Relaxed surfaces of Sc2SeS (P63/mmc)

Miller indices refer to the conventional cell with roughly a = 3.7 Å, c = 12.6 Å. A slab's termination, or an adsorbate's site, needn't be the most stable one. Unless it was free, the lattice is the bulk crystal's, which may come from another functional.

A (10-10) slab (8 S, 16 Sc and 8 Se atoms), relaxed in r2SCAN:
32
Lattice="3.7223 0 0 0 12.6076 0 0 0 28.8691" pbc="T T F"
Se 1.861 3.152 7.52
Sc 0 1.559 8.746
Sc 0 4.745 8.746
S 1.861 6.347 9.497
S 1.861 12.565 9.497
Se 0 3.152 10.837
Sc 0 7.552 10.756
Sc 0 11.359 10.756
Se 1.861 9.456 11.563
Sc 1.861 1.361 11.779
Sc 1.861 4.943 11.779
S 0 0.029 12.879
S 0 6.274 12.879
Sc 1.861 7.717 13.842
Sc 1.861 11.195 13.842
Se 1.861 3.152 13.955
Se 0 9.456 14.914
Sc 0 1.413 15.027
Sc 0 4.891 15.027
S 1.861 6.333 15.99
S 1.861 12.578 15.99
Sc 0 7.664 17.09
Sc 0 11.247 17.09
Se 0 3.152 17.306
Se 1.861 9.456 18.033
Sc 1.861 1.249 18.114
Sc 1.861 5.055 18.114
S 0 0.043 19.373
S 0 6.261 19.373
Sc 1.861 7.863 20.123
Sc 1.861 11.049 20.123
Se 0 9.456 21.35

A (20-21) slab (14 S, 28 Sc and 14 Se atoms), relaxed in r2SCAN with the first 25 atoms held:
56
Lattice="3.7223 0 0 1.8612 25.4204 0 0 0 28.2662" pbc="T T F"
Sc 1.861 13.202 11.799
S 3.722 5.435 11.89
Sc 3.722 23.089 11.98
Sc 1.861 16.7 12.246
Se 1.861 2.173 12.556
S 3.722 11.688 12.689
Se 1.861 21.204 12.822
Sc 1.861 6.676 13.131
Sc 3.722 0.287 13.398
S 3.722 17.941 13.488
Sc 1.861 10.175 13.579
Sc 3.722 3.786 13.845
Se 1.861 14.678 14.155
S 3.722 24.194 14.288
Se 3.722 8.289 14.421
Sc 1.861 19.182 14.73
Sc 3.722 12.793 14.997
S 1.861 5.026 15.087
Sc 1.861 22.681 15.178
Sc 3.722 16.291 15.444
Se 3.722 1.764 15.753
S 1.861 11.279 15.887
Se 3.722 20.795 16.02
Sc 3.722 6.267 16.329
Sc 3.722 25.299 16.596
Sc 3.722 4.544 7.848
Se 1.861 15.532 7.8
S 1.861 6.032 8.569
Sc 3.722 13.773 8.793
Sc 3.722 16.945 9.221
Se 3.722 2.381 9.255
S 1.861 12.085 9.347
Sc 3.722 7.007 9.974
S 1.861 18.446 10.202
Sc 1.861 0.705 10.411
Sc 3.722 10.712 10.432
Sc 1.861 4.168 10.518
S 1.861 24.487 10.957
Se 1.861 8.745 11.091
Se 3.722 15.08 11.067
Sc 3.722 19.521 11.606
Sc 3.722 9.796 16.776
S 1.861 17.525 16.776
Sc 1.861 3.466 17
Se 3.722 14.228 17.374
Se 1.861 7.916 17.49
S 1.861 23.852 17.632
Sc 3.722 18.952 17.841
Sc 1.861 12.434 18.052
Sc 3.722 22.149 18.246
S 3.722 4.547 18.395
S 3.722 10.984 19.189
Sc 1.861 6.068 19.345
Se 1.861 20.403 19.253
Sc 1.861 9.267 19.736
Se 3.722 7.527 20.744

A (10-11) slab (8 S, 16 Sc and 8 Se atoms), relaxed in r2SCAN with the first 15 atoms held:
32
Lattice="3.7223 0 0 1.8612 13.0132 0 0 0 28.5174" pbc="T T F"
Se 1.861 7.83 11.698
S 3.722 4.51 11.958
Se 1.861 1.19 12.218
Sc 1.861 12.229 12.823
Sc 1.861 5.589 13.343
S 3.722 10.617 13.52
Sc 3.722 2.633 13.696
Sc 1.861 9.006 14.217
Se 3.722 7.031 14.821
S 1.861 3.712 15.081
Se 3.722 0.392 15.342
Sc 3.722 11.43 15.946
Sc 3.722 4.791 16.466
S 1.861 9.819 16.643
Sc 1.861 1.834 16.82
Sc 3.722 4.13 7.861
S 1.861 5.534 8.754
Se 3.722 1.802 8.97
Sc 3.722 13.001 9.916
Sc 3.722 6.319 10.275
S 1.861 11.314 10.271
Sc 1.861 3.42 10.442
Sc 3.722 9.852 11.187
Sc 3.722 8.236 17.343
Se 1.861 6.286 17.822
S 3.722 2.891 18.279
Se 3.722 12.556 18.478
Sc 1.861 10.696 18.934
Sc 1.861 4.223 19.438
S 3.722 9.117 19.881
Sc 1.861 7.351 20.219
Se 3.722 5.502 21.01

A (10-12) slab (8 S, 16 Sc and 8 Se atoms), relaxed in r2SCAN:
32
Lattice="3.7223 0 0 0 14.1605 0 0 0 26.6881" pbc="T T F"
Sc 0 3.116 7.769
Se 0 0.63 8.44
S 0 11.109 8.919
S 1.861 4.221 8.964
Sc 1.861 12.836 8.994
Se 0 7.5 9.468
Sc 1.861 9.426 9.521
Sc 1.861 1.88 10.225
Sc 0 4.928 10.547
Se 1.861 13.549 11.507
Sc 0 11.505 11.57
S 0 2.655 11.864
S 1.861 9.775 11.988
Sc 0 8.01 12.131
Se 1.861 5.967 12.352
Sc 0 0.466 13.241
Sc 1.861 3.42 13.447
Se 0 12.08 14.336
Sc 1.861 10.037 14.557
S 0 8.271 14.7
S 1.861 1.231 14.824
Sc 1.861 6.542 15.118
Se 0 4.498 15.181
Sc 1.861 13.119 16.141
Sc 0 2.006 16.463
Sc 0 8.621 17.167
Se 1.861 10.547 17.22
Sc 0 5.211 17.694
S 0 13.826 17.724
S 1.861 6.938 17.769
Se 1.861 3.257 18.248
Sc 1.861 0.771 18.919
